Relaxed structures: Sn(100) on Nb2O5(111) (B-type pentoxide structure)

The metal film is strained to fit the substrate, and the learned potential PET-MAD placed it. DFT then relaxed the substrate's upper half and the film's two nearest planes, with the rest of the film rigid.

The substrate's slab alone (24 Nb and 60 O atoms), relaxed in r2SCAN+rVV10:
84
Lattice="6.8354 0 0 -0.7719 14.7427 0 0 0 31.4404" pbc="T T F"
O 2.577 1.034 5.5
O 2.191 8.405 5.5
O -0.003 7.089 5.931
O -0.389 14.46 5.931
O 2.406 4.895 5.97
O 2.02 12.266 5.97
O 0.567 2.934 6.225
O 0.181 10.305 6.225
Nb 2.459 2.632 6.434
O 4.447 2.813 6.386
Nb 2.073 10.003 6.434
O 4.061 10.184 6.386
Nb 2.106 6.618 6.453
Nb 1.72 13.99 6.453
O 3.912 7.046 7.075
O 3.526 14.417 7.075
O 5.759 5.018 7.196
O 5.373 12.39 7.196
Nb 5.933 3.211 7.415
Nb 5.808 6.946 7.417
Nb 5.547 10.582 7.415
Nb 5.422 14.318 7.417
O 1.11 6.429 7.998
O 0.724 13.801 7.998
O 2.33 2.026 8.12
O 1.944 9.398 8.12
O 6.578 1.318 8.31
O 6.192 8.69 8.31
O 0.539 3.811 9.027
O 0.153 11.182 9.027
O 4.784 3.158 9.089
O 4.398 10.53 9.089
O 5.743 6.174 9.511
O 5.357 13.545 9.511
Nb 0.945 5.501 9.843
O 2.858 5.498 9.834
Nb 0.559 12.872 9.843
O 2.472 12.87 9.834
Nb 1.108 1.869 9.9
Nb 0.722 9.241 9.9
O 1.449 0.139 10.266
O 1.063 7.511 10.266
O 4.326 0.739 10.394
O 3.94 8.11 10.394
O 2.54 2.74 10.818
Nb 4.466 2.767 10.797
Nb 4.309 6.38 10.761
O 2.154 10.111 10.818
Nb 4.08 10.138 10.797
Nb 3.923 13.752 10.761
O 6.453 2.146 11.058
O 6.067 9.517 11.058
O 0.552 5.084 11.577
O 0.165 12.455 11.577
O 4.825 4.436 11.658
O 4.439 11.807 11.658
O 5.581 6.906 12.325
O 5.195 14.278 12.325
O 2.988 6.202 12.496
O 2.602 13.572 12.496
O 4.383 1.835 12.813
O 3.998 9.206 12.813
O 1.502 1.32 13.064
O 1.115 8.69 13.062
Nb 6.373 1.261 13.241
Nb 5.987 8.632 13.241
Nb 6.26 5.026 13.271
Nb 5.874 12.397 13.271
O 6.451 3.247 13.585
O 6.065 10.618 13.586
Nb 2.97 1.805 14.025
Nb 2.583 9.175 14.024
Nb 2.871 5.739 14.197
Nb 2.484 13.111 14.197
O 0.882 5.632 14.263
O 0.495 13.004 14.262
O 4.731 5.366 14.414
O 4.345 12.736 14.414
O 2.748 3.563 14.545
O 2.36 10.933 14.547
O 6.157 0.816 14.879
O 5.775 8.186 14.88
O 3.213 0.165 15.004
O 2.827 7.535 15.004

The strained film alone (40 Sn atoms), relaxed in r2SCAN+rVV10:
40
Lattice="6.8354 0 0 -0.7719 14.7427 0 0 0 31.4404" pbc="T T F"
Sn 5.053 3.183 17.201
Sn 0.737 4.963 17.211
Sn 1.966 9.185 17.219
Sn 4.512 10.915 17.195
Sn 6.543 0.372 17.259
Sn 2.178 2.166 17.299
Sn 3.56 6.162 17.33
Sn 6.006 7.961 17.335
Sn 0.515 12.034 17.273
Sn 3.051 13.707 17.292
Sn 2.994 0.576 19.83
Sn 5.806 1.762 19.885
Sn 1.469 3.555 19.91
Sn 4.338 4.611 19.869
Sn -0.001 6.387 19.879
Sn 2.753 7.703 19.865
Sn 5.229 9.504 19.873
Sn 1.254 10.564 19.893
Sn 3.774 12.319 19.912
Sn -0.258 13.519 19.864
Sn 6.31 0.782 22.757
Sn 2.512 1.519 22.757
Sn 4.789 3.731 22.757
Sn 0.991 4.468 22.757
Sn 3.267 6.679 22.757
Sn 6.305 7.416 22.757
Sn 1.746 9.628 22.757
Sn 4.783 10.365 22.757
Sn 0.225 12.576 22.757
Sn 3.262 13.313 22.757
Sn 2.893 0.782 25.691
Sn 5.93 1.519 25.691
Sn 1.371 3.731 25.691
Sn 4.409 4.468 25.691
Sn -0.15 6.679 25.691
Sn 2.887 7.416 25.691
Sn 5.164 9.628 25.691
Sn 1.366 10.365 25.691
Sn 3.642 12.576 25.691
Sn -0.156 13.313 25.691

The substrate's slab alone (24 Nb and 60 O atoms), relaxed in r2SCAN+rVV10:
84
Lattice="6.8354 0 0 -0.7719 14.7427 0 0 0 31.4404" pbc="T T F"
O 2.577 1.034 5.5
O 2.191 8.405 5.5
O -0.003 7.089 5.931
O -0.389 14.46 5.931
O 2.406 4.895 5.97
O 2.02 12.266 5.97
O 0.567 2.934 6.225
O 0.181 10.305 6.225
Nb 2.459 2.632 6.434
O 4.447 2.813 6.386
Nb 2.073 10.003 6.434
O 4.061 10.184 6.386
Nb 2.106 6.618 6.453
Nb 1.72 13.99 6.453
O 3.912 7.046 7.075
O 3.526 14.417 7.075
O 5.759 5.018 7.196
O 5.373 12.39 7.196
Nb 5.933 3.211 7.415
Nb 5.808 6.946 7.417
Nb 5.547 10.582 7.415
Nb 5.422 14.318 7.417
O 1.11 6.429 7.998
O 0.724 13.801 7.998
O 2.33 2.026 8.12
O 1.944 9.398 8.12
O 6.578 1.318 8.31
O 6.192 8.69 8.31
O 0.539 3.811 9.027
O 0.153 11.182 9.027
O 4.784 3.158 9.089
O 4.398 10.53 9.089
O 5.743 6.174 9.511
O 5.357 13.545 9.511
Nb 0.945 5.501 9.843
O 2.858 5.498 9.834
Nb 0.559 12.872 9.843
O 2.472 12.87 9.834
Nb 1.108 1.869 9.9
Nb 0.722 9.241 9.9
O 1.449 0.139 10.266
O 1.063 7.511 10.266
O 4.326 0.739 10.394
O 3.94 8.11 10.394
O 2.508 2.763 10.799
Nb 4.433 2.79 10.805
Nb 4.301 6.391 10.778
O 2.122 10.134 10.799
Nb 4.047 10.161 10.805
Nb 3.915 13.762 10.778
O 6.468 2.093 11.146
O 6.082 9.465 11.146
O 4.844 4.451 11.64
O 0.597 5.1 11.578
O 4.458 11.823 11.64
O 0.211 12.471 11.578
O 5.647 6.942 12.351
O 5.261 14.313 12.351
O 3.058 6.23 12.551
O 2.672 13.601 12.551
O 4.264 1.844 12.651
O 3.878 9.215 12.651
Nb 6.413 1.336 13.232
Nb 6.027 8.707 13.232
Nb 6.306 5.068 13.257
Nb 5.92 12.44 13.257
O 6.466 3.256 13.471
O 6.08 10.627 13.471
O 1.468 1.226 13.579
O 1.082 8.597 13.579
Nb 3.279 1.651 14.197
Nb 2.94 5.636 14.238
Nb 2.893 9.023 14.197
Nb 2.554 13.007 14.238
O 0.944 5.466 14.293
O 0.558 12.837 14.293
O 4.829 5.341 14.443
O 4.443 12.713 14.443
O 5.387 1.184 14.714
O 2.982 3.377 14.685
O 5.001 8.555 14.714
O 2.596 10.748 14.685
O 2.814 7.244 15.16
O 2.428 14.616 15.16

The strained film alone (40 Sn atoms), relaxed in r2SCAN+rVV10:
40
Lattice="6.8354 0 0 -0.7719 14.7427 0 0 0 31.4404" pbc="T T F"
Sn 1.981 1.537 17.587
Sn 4.797 2.729 17.587
Sn 0.46 4.485 17.587
Sn 3.275 5.678 17.587
Sn 5.774 7.434 17.587
Sn 1.754 8.626 17.587
Sn 4.252 10.382 17.587
Sn 0.232 11.575 17.587
Sn 2.731 13.331 17.587
Sn 5.546 14.523 17.587
Sn 2.737 0.075 20.202
Sn 5.56 1.24 20.201
Sn 1.216 3.024 20.202
Sn 4.039 4.188 20.201
Sn -0.306 5.972 20.202
Sn 2.518 7.137 20.201
Sn 5.008 8.921 20.202
Sn 0.996 10.085 20.201
Sn 3.487 11.87 20.202
Sn -0.525 13.034 20.201
Sn 6.047 0.292 23.076
Sn 2.249 1.029 23.076
Sn 4.526 3.24 23.076
Sn 0.728 3.977 23.076
Sn 3.004 6.189 23.076
Sn 6.042 6.926 23.076
Sn 1.483 9.137 23.076
Sn 4.52 9.874 23.076
Sn -0.038 12.086 23.076
Sn 2.999 12.823 23.076
Sn 2.63 0.292 26.01
Sn 5.667 1.029 26.01
Sn 1.108 3.24 26.01
Sn 4.146 3.977 26.01
Sn 6.422 6.189 26.01
Sn 2.624 6.926 26.01
Sn 4.901 9.137 26.01
Sn 1.103 9.874 26.01
Sn 3.379 12.086 26.01
Sn -0.419 12.823 26.01
